Relaxed point defects in BaSnO3 (Pm-3m)

Each is one defect in a periodic cell, named by the atoms that it adds and removes. Nearby atoms may have rearranged, and its site needn't be the most stable one. Unless it was free, the lattice is the bulk crystal's, which may come from another functional.

One O vacancy (Ba12O35Sn12), relaxed in r2SCAN+rVV10:
59
Lattice="4.1181 8.2362 4.1181 4.1181 4.1181 -8.2362 -4.1181 8.2362 -4.1181" pbc="T T T"
O 1.997 12.332 -10.311
Sn 1.964 14.413 -10.297
O 2.12 6.179 -8.266
Ba 0.023 8.224 -8.232
O -2.039 10.291 -8.24
O 2.063 10.295 -8.239
Ba 0.003 12.313 -8.195
Ba 4.096 12.366 -8.246
O 1.994 14.411 -8.211
Ba 4.101 16.466 -8.249
O 2.136 4.095 -6.179
O 0.065 6.168 -6.172
Sn 2.154 6.177 -6.181
O 2.12 8.258 -6.167
O 6.106 8.259 -6.181
Sn -2.062 10.289 -6.193
O 0.003 10.285 -6.163
Sn 2.065 10.308 -6.172
O 4.114 10.339 -6.164
Sn 6.17 10.31 -6.182
O 2.046 12.358 -6.167
Sn 2.057 14.412 -6.16
O 4.119 14.415 -6.183
O 2.051 16.468 -6.169
O 4.124 18.483 -6.189
O 0.001 14.419 -6.122
Ba 0.019 4.124 -4.132
O 2.136 6.178 -4.096
Ba 0.001 8.237 -4.121
Ba 4.115 8.282 -4.073
O -2.128 10.295 -4.146
O 2.042 10.301 -4.109
O 6.181 10.295 -4.121
Ba -0.018 12.348 -4.108
Ba 4.136 12.361 -4.111
O 2.092 14.406 -4.11
O -2.04 4.114 -2.075
O 2.059 4.118 -2.062
Sn -2.062 6.164 -2.07
O -0.001 6.19 -2.085
O 2.043 8.25 -2.055
O -0.064 10.302 -2.063
Sn 2.031 10.303 -2.059
O 4.114 10.306 -2.06
Sn 6.186 10.281 -2.06
O 2.058 12.354 -2.062
O 0.006 14.406 -2.07
Sn 2.088 14.406 -2.064
O 2.08 16.459 -2.069
Sn 2.064 6.183 -2.049
Ba 0.006 16.427 -0.051
Ba -0.001 4.159 -0.047
O 2.034 6.182 -0.002
Ba 4.119 8.236 -0.003
O 2.034 10.302 -0.013
O 2.072 14.407 -0.015
O 2.065 8.241 2.046
Sn 2.062 10.296 2.037
O 4.118 10.285 2.006

One O vacancy (Ba12O35Sn12, charge +2), relaxed in HSE06:
59
Lattice="4.1181 8.2362 4.1181 4.1181 4.1181 -8.2362 -4.1181 8.2362 -4.1181" pbc="T T T"
Sn 2.048 10.31 -10.301
O 1.925 12.419 -10.303
O 1.938 14.409 -8.295
O 2.176 6.182 -8.183
O -2.043 10.302 -8.239
O 2.062 10.295 -8.239
Ba 0.004 12.293 -8.168
Ba 4.149 16.486 -8.199
O 2.228 4.188 -6.181
Sn 1.869 6.174 -6.184
O 2.192 8.172 -6.176
O 6.013 8.166 -6.18
Sn -2.078 10.286 -6.172
Sn 2.072 10.281 -6.177
O 4.114 10.316 -6.18
Sn 6.152 10.28 -6.182
O 2.057 12.354 -6.184
O 6.172 12.356 -6.171
O 0.003 14.404 -6.163
Sn 2.051 14.416 -6.183
O 4.119 14.415 -6.183
O 2.062 16.471 -6.188
O 4.124 18.507 -6.174
O -0.001 10.246 -6.14
O 2.189 6.177 -4.18
Ba 4.088 12.341 -4.161
Ba 4.078 16.488 -4.153
Ba 0.001 8.236 -4.121
Ba 4.133 8.294 -4.056
O -2.182 10.296 -4.061
O 2.073 10.289 -4.125
O 6.181 10.295 -4.121
Ba 0.027 12.38 -4.149
O 2.049 14.413 -4.12
O -2.053 4.118 -2.058
O 2.059 4.118 -2.062
O 0.002 6.228 -2.105
Sn 2.079 6.187 -2.07
O 2.091 8.24 -2.073
Sn -1.867 10.298 -2.057
O 0.081 10.283 -2.065
Sn 2.113 10.305 -2.057
Sn 6.205 10.31 -2.06
O 4.162 10.357 -2.069
O 2.058 12.354 -2.062
O -0.042 14.355 -2.06
Sn 2.007 14.403 -2.066
O 4.039 14.42 -2.05
O 2.032 16.468 -2.05
Ba -0.003 4.179 -0.073
Ba -0.014 16.415 -0.068
O 2.039 6.171 -0.003
Ba 0.042 8.22 0.03
Ba 4.119 8.236 -0.003
O 2.077 10.295 -0.003
Ba 4.092 12.328 0.026
O 2.041 14.419 0.002
O 4.117 10.302 2.046
Sn 2.068 10.293 2.059

One O vacancy (Ba12O35Sn12, charge +1, atomic moments summing to 0.7 μB), loosely relaxed in HSE06:
59
Lattice="4.1181 8.2362 4.1181 4.1181 4.1181 -8.2362 -4.1181 8.2362 -4.1181" pbc="T T T"
O 1.969 12.373 -10.306
O 1.972 14.411 -8.255
O 2.132 6.18 -8.226
O -2.047 10.299 -8.24
O 2.059 10.295 -8.242
Ba -0.002 12.304 -8.187
Ba 4.125 16.477 -8.224
O 2.164 4.141 -6.186
Sn 1.971 6.176 -6.185
O 2.142 8.215 -6.178
O 6.068 8.215 -6.18
Sn -2.076 10.287 -6.184
O -0.005 10.267 -6.158
Sn 2.062 10.295 -6.176
O 4.108 10.319 -6.175
Sn 6.154 10.295 -6.185
O 2.045 12.356 -6.182
O 6.173 12.356 -6.179
O -0.001 14.413 -6.155
Sn 2.051 14.414 -6.175
O 4.114 14.415 -6.185
O 2.051 16.47 -6.184
O 4.12 18.504 -6.183
O 2.151 6.174 -4.142
Ba -0.005 8.237 -4.123
Ba 4.117 8.288 -4.07
O -2.15 10.297 -4.106
O 2.054 10.292 -4.118
O 6.176 10.295 -4.124
Ba 4.1 12.35 -4.142
Ba 0.004 12.369 -4.131
O 2.063 14.411 -4.119
Ba 4.098 16.475 -4.141
O -2.05 4.116 -2.065
O 2.055 4.118 -2.065
Sn -2.071 6.177 -2.071
O -0.003 6.206 -2.096
Sn 2.068 6.185 -2.064
O 2.065 8.244 -2.069
Sn -1.982 10.296 -2.061
O 0.015 10.296 -2.065
Sn 2.074 10.303 -2.06
O 4.137 10.327 -2.07
Sn 6.191 10.295 -2.062
O 2.053 12.354 -2.064
O -0.027 14.386 -2.066
Sn 2.035 14.405 -2.069
O 4.094 14.41 -2.056
O 2.047 16.463 -2.06
Ba -0.005 4.168 -0.061
Ba -0.007 16.422 -0.059
O 2.032 6.174 -0.007
Ba 0.009 8.234 0.01
Ba 4.114 8.237 -0.006
O 2.054 10.297 -0.009
Ba 4.104 12.339 0.003
O 2.049 14.415 -0.011
Sn 2.058 10.294 2.047
O 4.111 10.293 2.034
